Relaxed structures from a DFT study of InCp adsorbed on bare wurtzite ZnO(10-10)

They can include metastable forms and reference structures, such as a clean host or a free molecule. Learned potentials proposed many of the starting structures, and made any amorphous part.

A slab (C5H5InO64Zn64), relaxed in r2SCAN+rVV10 with the first 64 atoms held:
139
Lattice="12.9027 0 0 0 10.3924 0 0 0 30" pbc="T T F"
O 1.611 1.972 5
O 4.837 1.972 5
O 8.062 1.972 5
O 11.288 1.972 5
O 1.611 7.168 5
O 4.837 7.168 5
O 8.062 7.168 5
O 11.288 7.168 5
Zn 1.607 0.163 5.344
Zn 4.833 0.163 5.344
Zn 8.059 0.163 5.344
Zn 11.284 0.163 5.344
Zn 1.607 5.359 5.344
Zn 4.833 5.359 5.344
Zn 8.059 5.359 5.344
Zn 11.284 5.359 5.344
Zn 3.224 2.578 5.815
Zn 6.45 2.578 5.815
Zn 9.675 2.578 5.815
Zn 12.901 2.578 5.815
Zn 3.224 7.774 5.815
Zn 6.45 7.774 5.815
Zn 9.675 7.774 5.815
Zn 12.901 7.774 5.815
O 3.22 4.541 5.964
O 6.446 4.541 5.964
O 9.671 4.541 5.964
O 12.897 4.541 5.964
O 3.22 9.737 5.964
O 6.446 9.737 5.964
O 9.671 9.737 5.964
O 12.897 9.737 5.964
O 0.003 1.941 7.765
O 3.228 1.941 7.765
O 6.454 1.941 7.765
O 9.68 1.941 7.765
O 0.003 7.137 7.765
O 3.228 7.137 7.765
O 6.454 7.137 7.765
O 9.68 7.137 7.765
Zn -0.001 5.179 7.878
Zn 3.225 5.179 7.878
Zn 6.45 5.179 7.878
Zn 9.676 5.179 7.878
Zn -0.001 10.376 7.878
Zn 3.225 10.376 7.878
Zn 6.45 10.376 7.878
Zn 9.676 10.376 7.878
Zn 1.616 2.556 8.675
Zn 4.841 2.556 8.675
Zn 8.067 2.556 8.675
Zn 11.293 2.556 8.675
Zn 1.616 7.752 8.675
Zn 4.841 7.752 8.675
Zn 8.067 7.752 8.675
Zn 11.293 7.752 8.675
O 1.612 4.53 8.758
O 4.838 4.53 8.758
O 8.064 4.53 8.758
O 11.289 4.53 8.758
O 1.612 9.726 8.758
O 4.838 9.726 8.758
O 8.064 9.726 8.758
O 11.289 9.726 8.758
O 4.813 7.122 10.543
O 8.094 7.122 10.543
O 1.623 1.928 10.57
O 4.822 1.945 10.556
O 8.084 1.945 10.556
O 11.283 1.928 10.57
Zn 1.616 5.171 10.642
Zn 4.819 5.158 10.632
Zn 8.086 5.158 10.632
Zn 11.287 5.172 10.643
O 1.64 7.152 10.59
O 11.266 7.152 10.59
Zn 4.783 10.372 10.598
Zn 8.123 10.372 10.598
Zn 1.621 10.34 10.659
Zn 11.283 10.34 10.659
O 6.453 9.689 11.345
Zn 0.002 2.578 11.441
Zn 6.454 2.616 11.388
Zn 6.454 7.718 11.414
Zn 0.002 7.781 11.444
Zn 3.226 2.587 11.476
Zn 9.68 2.587 11.477
O 0.001 4.543 11.547
O 6.453 4.559 11.518
Zn 3.268 7.771 11.526
Zn 9.638 7.772 11.527
O 3.221 4.548 11.572
O 9.684 4.548 11.574
O 0.001 9.743 11.575
O 3.241 9.742 11.604
O 9.663 9.742 11.605
Zn 6.455 10.303 13.129
O 6.455 1.888 13.247
O 6.455 7.188 13.279
O 3.256 1.926 13.39
O 9.649 1.927 13.392
O 0.002 1.951 13.37
Zn 6.455 5.227 13.433
O 0.002 7.154 13.372
Zn 0.001 5.178 13.494
Zn 3.257 5.206 13.51
Zn 9.648 5.208 13.513
O 3.315 7.194 13.459
O 9.591 7.195 13.46
Zn 3.283 10.348 13.546
Zn 9.622 10.349 13.548
Zn 0.002 10.371 13.531
Zn 4.895 2.719 14.026
Zn 8.012 2.723 14.028
Zn 1.634 2.768 13.96
Zn 11.272 2.768 13.96
Zn 1.635 7.947 13.975
Zn 11.271 7.948 13.976
O 4.874 4.543 14.292
O 8.033 4.547 14.299
O 1.629 4.584 14.299
O 11.277 4.584 14.3
O 1.641 9.766 14.332
O 11.265 9.767 14.332
Zn 4.948 7.853 14.355
Zn 7.96 7.852 14.361
O 4.991 9.805 14.357
O 7.915 9.805 14.361
In 6.449 0.338 15.885
H 5.178 6.03 15.931
H 7.816 6.096 15.997
C 5.742 6.907 16.245
C 7.197 6.95 16.269
C 5.278 7.958 17.047
C 7.567 8.023 17.096
H 4.242 8.17 17.276
H 8.58 8.294 17.363
C 6.395 8.684 17.538
H 6.357 9.426 18.325

A slab (C5H5InO64Zn64), relaxed in r2SCAN+rVV10 with the first 64 atoms held:
139
Lattice="12.9027 0 0 0 10.3924 0 0 0 30" pbc="T T F"
O 1.611 1.972 5
O 4.837 1.972 5
O 8.062 1.972 5
O 11.288 1.972 5
O 1.611 7.168 5
O 4.837 7.168 5
O 8.062 7.168 5
O 11.288 7.168 5
Zn 1.607 0.163 5.344
Zn 4.833 0.163 5.344
Zn 8.059 0.163 5.344
Zn 11.284 0.163 5.344
Zn 1.607 5.359 5.344
Zn 4.833 5.359 5.344
Zn 8.059 5.359 5.344
Zn 11.284 5.359 5.344
Zn 3.224 2.578 5.815
Zn 6.45 2.578 5.815
Zn 9.675 2.578 5.815
Zn 12.901 2.578 5.815
Zn 3.224 7.774 5.815
Zn 6.45 7.774 5.815
Zn 9.675 7.774 5.815
Zn 12.901 7.774 5.815
O 3.22 4.541 5.964
O 6.446 4.541 5.964
O 9.671 4.541 5.964
O 12.897 4.541 5.964
O 3.22 9.737 5.964
O 6.446 9.737 5.964
O 9.671 9.737 5.964
O 12.897 9.737 5.964
O 0.003 1.941 7.765
O 3.228 1.941 7.765
O 6.454 1.941 7.765
O 9.68 1.941 7.765
O 0.003 7.137 7.765
O 3.228 7.137 7.765
O 6.454 7.137 7.765
O 9.68 7.137 7.765
Zn -0.001 5.179 7.878
Zn 3.225 5.179 7.878
Zn 6.45 5.179 7.878
Zn 9.676 5.179 7.878
Zn -0.001 10.376 7.878
Zn 3.225 10.376 7.878
Zn 6.45 10.376 7.878
Zn 9.676 10.376 7.878
Zn 1.616 2.556 8.675
Zn 4.841 2.556 8.675
Zn 8.067 2.556 8.675
Zn 11.293 2.556 8.675
Zn 1.616 7.752 8.675
Zn 4.841 7.752 8.675
Zn 8.067 7.752 8.675
Zn 11.293 7.752 8.675
O 1.612 4.53 8.758
O 4.838 4.53 8.758
O 8.064 4.53 8.758
O 11.289 4.53 8.758
O 1.612 9.726 8.758
O 4.838 9.726 8.758
O 8.064 9.726 8.758
O 11.289 9.726 8.758
O 1.642 1.925 10.543
O 11.264 1.926 10.543
O 4.816 1.956 10.59
O 8.092 1.956 10.59
Zn 1.67 5.176 10.598
Zn 11.234 5.176 10.598
O 1.633 7.141 10.556
O 4.833 7.124 10.57
O 8.075 7.124 10.57
O 11.273 7.141 10.556
Zn 1.634 10.354 10.632
Zn 4.838 10.367 10.642
Zn 8.069 10.367 10.642
Zn 11.27 10.354 10.632
Zn 4.833 5.144 10.659
Zn 8.074 5.144 10.659
O 0.001 4.492 11.345
Zn 0.002 2.521 11.414
Zn 6.454 2.585 11.444
Zn 0.002 7.812 11.388
Zn 6.454 7.774 11.441
Zn 3.187 2.575 11.525
Zn 9.72 2.575 11.527
Zn 3.23 7.783 11.476
Zn 9.678 7.783 11.477
O 6.453 9.739 11.547
O 0.001 9.755 11.518
O 3.213 4.545 11.603
O 6.453 4.546 11.575
O 9.693 4.546 11.606
O 3.233 9.744 11.571
O 9.672 9.744 11.574
Zn 12.9 5.107 13.129
O -0.001 7.083 13.247
O 0.002 1.992 13.279
Zn 0 0.03 13.433
O 6.455 1.957 13.372
O 3.2 7.122 13.39
O 6.454 7.147 13.37
O 9.709 7.123 13.392
Zn 3.198 0.009 13.51
Zn 9.71 0.012 13.513
O 3.141 1.997 13.459
O 9.768 1.999 13.46
Zn 3.173 5.151 13.545
Zn 6.454 5.175 13.531
Zn 9.736 5.152 13.549
Zn 6.454 10.374 13.495
Zn 4.821 2.75 13.975
Zn 8.088 2.752 13.976
Zn 1.56 7.911 14.025
Zn 11.346 7.921 14.028
Zn 4.822 7.964 13.96
Zn 8.086 7.964 13.96
O 4.814 4.569 14.332
O 8.093 4.57 14.332
O 1.581 9.736 14.289
O 11.325 9.745 14.3
O 4.826 9.78 14.3
O 8.081 9.779 14.3
Zn 1.51 2.657 14.355
Zn 11.4 2.654 14.363
O 1.464 4.609 14.355
O 11.444 4.608 14.363
H 1.269 0.824 15.921
In 0.011 5.534 15.884
H 11.535 0.913 16.013
C 0.715 1.705 16.241
C 12.163 1.763 16.274
C 1.195 2.752 17.038
C 11.81 2.839 17.105
H 2.235 2.954 17.259
H 10.802 3.12 17.38
C 0.089 3.49 17.538
H 0.142 4.231 18.323

A slab (C5H5InO64Zn64), relaxed in r2SCAN+rVV10 with the first 64 atoms held:
139
Lattice="12.9027 0 0 0 10.3924 0 0 0 30" pbc="T T F"
O 1.611 1.972 5
O 4.837 1.972 5
O 8.062 1.972 5
O 11.288 1.972 5
O 1.611 7.168 5
O 4.837 7.168 5
O 8.062 7.168 5
O 11.288 7.168 5
Zn 1.607 0.163 5.344
Zn 4.833 0.163 5.344
Zn 8.059 0.163 5.344
Zn 11.284 0.163 5.344
Zn 1.607 5.359 5.344
Zn 4.833 5.359 5.344
Zn 8.059 5.359 5.344
Zn 11.284 5.359 5.344
Zn 3.224 2.578 5.815
Zn 6.45 2.578 5.815
Zn 9.675 2.578 5.815
Zn 12.901 2.578 5.815
Zn 3.224 7.774 5.815
Zn 6.45 7.774 5.815
Zn 9.675 7.774 5.815
Zn 12.901 7.774 5.815
O 3.22 4.541 5.964
O 6.446 4.541 5.964
O 9.671 4.541 5.964
O 12.897 4.541 5.964
O 3.22 9.737 5.964
O 6.446 9.737 5.964
O 9.671 9.737 5.964
O 12.897 9.737 5.964
O 0.003 1.941 7.765
O 3.228 1.941 7.765
O 6.454 1.941 7.765
O 9.68 1.941 7.765
O 0.003 7.137 7.765
O 3.228 7.137 7.765
O 6.454 7.137 7.765
O 9.68 7.137 7.765
Zn -0.001 5.179 7.878
Zn 3.225 5.179 7.878
Zn 6.45 5.179 7.878
Zn 9.676 5.179 7.878
Zn -0.001 10.376 7.878
Zn 3.225 10.376 7.878
Zn 6.45 10.376 7.878
Zn 9.676 10.376 7.878
Zn 1.616 2.556 8.675
Zn 4.841 2.556 8.675
Zn 8.067 2.556 8.675
Zn 11.293 2.556 8.675
Zn 1.616 7.752 8.675
Zn 4.841 7.752 8.675
Zn 8.067 7.752 8.675
Zn 11.293 7.752 8.675
O 1.612 4.53 8.758
O 4.838 4.53 8.758
O 8.064 4.53 8.758
O 11.289 4.53 8.758
O 1.612 9.726 8.758
O 4.838 9.726 8.758
O 8.064 9.726 8.758
O 11.289 9.726 8.758
O 4.811 1.934 10.549
O 8.095 1.934 10.548
O 1.607 1.937 10.558
O 11.298 1.937 10.558
Zn 4.813 5.182 10.614
Zn 8.091 5.182 10.613
O 1.64 7.137 10.586
O 4.847 7.14 10.567
O 8.059 7.14 10.567
O 11.265 7.137 10.586
Zn 1.605 10.347 10.636
Zn 4.812 10.345 10.631
Zn 8.093 10.345 10.631
Zn 11.3 10.347 10.636
Zn 1.62 5.165 10.653
Zn 11.284 5.165 10.653
Zn 0.002 2.582 11.444
Zn 3.213 2.598 11.431
Zn 6.453 2.558 11.37
Zn 9.693 2.598 11.431
Zn 0.001 7.776 11.44
O 6.452 4.522 11.467
Zn 3.268 7.765 11.525
Zn 6.453 7.803 11.494
Zn 9.637 7.765 11.526
O 3.207 9.724 11.535
O 9.697 9.724 11.535
O 6.452 9.752 11.471
O 0.001 4.543 11.569
O 3.241 4.558 11.602
O 9.662 4.558 11.602
O 0.001 9.736 11.559
O 3.187 1.943 13.337
O 6.453 1.919 13.255
O 9.718 1.942 13.337
Zn 6.452 5.259 13.268
O 0.002 1.944 13.364
O 0.001 7.145 13.365
O 6.452 7.176 13.366
Zn 6.454 10.312 13.397
Zn 0.001 5.186 13.517
Zn 3.277 5.195 13.548
Zn 9.628 5.195 13.549
O 3.314 7.152 13.454
O 9.591 7.152 13.456
Zn 3.206 10.34 13.467
Zn 9.7 10.34 13.467
Zn 0.001 10.359 13.509
Zn 4.833 2.63 13.934
Zn 8.073 2.632 13.933
Zn 1.6 2.786 13.971
Zn 11.306 2.785 13.971
Zn 1.644 7.931 13.972
Zn 11.261 7.931 13.973
O 4.835 9.808 14.232
O 8.071 9.806 14.232
O 4.955 4.495 14.335
O 7.95 4.497 14.336
O 1.64 4.594 14.336
O 11.265 4.593 14.337
O 1.609 9.745 14.324
O 11.296 9.745 14.324
Zn 4.91 7.911 14.371
Zn 7.993 7.909 14.372
In 6.451 4.056 16.03
H 6.468 9.508 16.059
C 6.459 8.473 16.364
C 5.298 7.703 16.622
C 7.603 7.682 16.631
H 4.301 8.117 16.729
H 8.609 8.07 16.744
C 5.736 6.474 17.198
C 7.136 6.46 17.203
H 5.083 5.746 17.664
H 7.772 5.728 17.685
